Relaxed point defects in GeSi2O6 (P32)

Each is one defect in a periodic cell, named by the atoms that it adds and removes. Nearby atoms may have rearranged, and its site needn't be the most stable one. Unless it was free, the lattice is the bulk crystal's, which may come from another functional.

One O vacancy (Ge9O53Si18), relaxed in r2SCAN:
80
Lattice="8.5773 0 -5.4864 -4.2887 7.4282 -5.4864 4.2887 7.4282 5.4864" pbc="T T T"
O 4.491 6.217 -8.619
O 6.311 8.258 -7.847
Ge 3.35 6.292 -7.307
O 3.042 7.907 -6.75
O 7.441 5.369 -6.744
O 7.466 10.247 -6.596
O -0.34 7.738 -6.141
O 3.939 10.467 -6.105
O 3.985 5.341 -5.999
Ge 7.981 1.418 -5.496
Si -0.49 6.259 -5.513
Si 8.006 6.277 -5.523
Ge 3.695 8.881 -5.463
Si 3.734 3.876 -5.354
Si 7.967 11.229 -5.409
O -3.33 8.272 -4.984
O 0.929 5.786 -4.895
O 5.261 8.348 -4.948
O 0.727 10.628 -4.86
O 5.166 13.142 -4.94
O 5.127 3.312 -4.763
O -1.543 6.249 -4.279
O 6.973 6.277 -4.274
O 6.864 1.42 -4.162
O 6.853 11.27 -4.233
O 2.67 4.003 -4.139
O 2.584 8.88 -4.116
Si 9.915 4.759 -3.714
Ge -2.81 7.256 -3.673
Si 10.003 9.743 -3.654
Si 5.653 12.211 -3.7
Si 5.695 2.377 -3.57
Si 1.462 4.942 -3.613
Ge 5.776 7.344 -3.622
Si 1.357 9.826 -3.617
O 8.714 3.853 -3.118
O 4.443 11.298 -3.141
O 4.518 1.452 -2.965
O 0.297 3.985 -3.036
O 4.466 6.398 -3.009
O 0.255 8.875 -2.915
O 8.842 8.915 -2.896
O 10.71 10.701 -2.559
O 10.414 5.681 -2.478
O 1.914 10.88 -2.524
O 6.267 3.331 -2.392
O 1.872 5.951 -2.404
O 6.14 13.123 -2.449
O 6.346 8.346 -2.326
Si -0.836 3.903 -1.889
Si 7.679 3.91 -1.869
Si 3.371 11.244 -1.925
Si 3.409 1.333 -1.791
Ge 3.354 6.502 -1.652
Si -0.866 8.787 -1.749
Si 7.753 8.847 -1.704
O 7.524 5.419 -1.304
O 11.624 7.881 -1.309
O 3.288 12.667 -1.173
O 3.134 2.786 -1.143
O 7.506 10.292 -1.022
O 3.817 10.096 -0.883
O -0.324 3.001 -0.645
O -0.329 7.776 -0.598
O 8.272 7.814 -0.566
O 3.901 5.265 -0.535
O -0.373 12.717 -0.514
Ge 3.581 8.52 -0.191
Si 3.63 3.781 0.029
Si 8.065 6.297 -0.049
O 0.824 5.69 0.543
O 5.169 8.248 0.504
O 0.779 10.676 0.679
O 2.45 8.683 1.146
O 2.522 3.817 1.214
O 7.007 6.226 1.176
Ge 5.733 7.227 1.787
O 4.489 6.159 2.352
O 6.298 8.224 3.089
Ge 3.337 6.254 3.65
